Relaxed structures from a DFT study of H on P's site in free-standing monolayer phosphorene

They can include metastable forms and reference structures, such as a clean host or a free molecule. Learned potentials proposed many of the starting structures, and made any amorphous part.

A slab (HP143, charge -2), relaxed in rev-vdW-DF2:
144
Lattice="19.8523 0 0 0 27.2467 0 0 0 18" pbc="T T F"
P 16.412 26.609 7.537
P 18.277 2.654 7.69
P 14.748 25.147 7.697
P 18.174 25.257 7.691
P 13.188 26.743 7.717
P 11.627 2.67 7.812
P 14.949 2.674 7.751
P 11.498 25.299 7.814
P 9.88 26.823 7.844
P 8.318 2.672 7.912
P 16.628 4.137 7.892
P 9.971 4.164 7.896
P 13.285 4.164 7.852
P 11.511 20.762 7.926
P 14.85 20.775 7.905
P 18.191 20.824 7.931
P 13.17 22.244 7.874
P 9.872 22.279 7.911
P 16.503 22.276 7.893
P 8.197 25.357 7.905
P 19.559 26.991 7.852
P 5.039 2.646 8.04
P 0.095 4.109 7.992
P 3.356 4.099 8.035
P 6.664 4.163 7.966
P 1.685 7.175 8.032
P 5.004 7.207 7.994
P 8.314 7.212 7.967
P 11.621 7.202 7.958
P 14.933 7.187 7.973
P 18.231 7.187 8.006
P 0.036 8.672 8.027
P 3.329 8.677 8.03
P 6.656 8.704 7.995
P 9.971 8.699 7.986
P 13.281 8.681 7.99
P 16.579 8.681 8.002
P 1.665 11.727 8.043
P 4.972 11.726 8.037
P 8.285 11.734 8.022
P 11.592 11.739 8.015
P 14.897 11.739 8.02
P 18.208 11.732 8.032
P 0.011 13.219 8.034
P 3.317 13.217 8.038
P 6.624 13.218 8.031
P 9.935 13.228 8.02
P 13.243 13.231 8.016
P 16.554 13.224 8.022
P 1.646 16.27 8.02
P 4.945 16.269 8.024
P 8.244 16.271 8.013
P 11.555 16.27 8.001
P 14.872 16.27 7.995
P 18.189 16.27 8.004
P 3.295 17.763 8.015
P 6.591 17.764 8.006
P 9.896 17.759 7.993
P 13.212 17.758 7.977
P 16.53 17.757 7.978
P 19.843 17.76 7.997
P 1.639 20.837 7.978
P 8.198 20.816 7.96
P 4.894 20.872 7.995
P 6.563 22.335 7.968
P 19.843 22.325 7.954
P 3.246 22.373 7.991
P 4.847 25.467 8.017
P 6.576 26.888 7.967
P 1.713 2.599 8.243
P 1.495 25.653 8.159
P 3.245 27.036 8.152
P 18.495 1.214 9.445
P 16.554 0.156 9.639
P 15.009 1.759 9.818
P 13.31 0.307 9.851
P 11.684 1.822 9.925
P 14.813 24.566 9.9
P 18.116 24.624 9.89
P 10.007 0.36 9.979
P 8.386 1.873 10.048
P 13.28 4.855 10.024
P 9.884 23.092 10.04
P 13.178 23.066 9.997
P 16.486 23.108 10.003
P 11.542 24.571 9.98
P 6.73 0.392 10.111
P 16.593 4.834 10.056
P 0.003 4.869 10.116
P 3.393 4.937 10.145
P 6.686 4.933 10.11
P 9.984 4.894 10.057
P 14.937 6.333 10.087
P 5.034 6.434 10.128
P 8.348 6.408 10.099
P 11.646 6.368 10.08
P 18.209 6.37 10.124
P 6.65 9.45 10.148
P 9.958 9.449 10.14
P 13.26 9.447 10.138
P 16.56 9.449 10.143
P 11.574 15.509 10.149
P 14.884 15.512 10.142
P 18.192 15.508 10.148
P 3.281 18.571 10.142
P 6.579 18.578 10.135
P 9.886 18.561 10.126
P 13.207 18.566 10.107
P 16.518 18.573 10.101
P 19.822 18.575 10.12
P 11.542 20.049 10.088
P 1.626 20.062 10.116
P 4.925 20.072 10.131
P 8.237 20.063 10.111
P 14.858 20.06 10.066
P 18.168 20.066 10.078
P 6.568 23.132 10.099
P 19.768 23.146 10.071
P 3.223 23.188 10.124
P 4.916 24.638 10.129
P 8.245 24.601 10.054
P 5.133 1.923 10.197
P 1.679 6.363 10.157
P 0.017 9.449 10.161
P 3.333 9.448 10.169
P 1.674 10.939 10.176
P 4.99 10.938 10.171
P 8.302 10.942 10.158
P 11.608 10.942 10.15
P 14.907 10.943 10.153
P 18.213 10.941 10.163
P 3.306 14.008 10.172
P 6.616 14.004 10.17
P 9.924 14.014 10.161
P 13.231 14.02 10.154
P 16.538 14.018 10.155
P 19.846 14.013 10.164
P 1.65 15.501 10.161
P 4.961 15.497 10.166
P 8.264 15.5 10.159
P 1.542 24.673 10.195
P 3.442 0.499 10.304
H 0.831 1.131 10.456
P 1.902 2.082 10.463
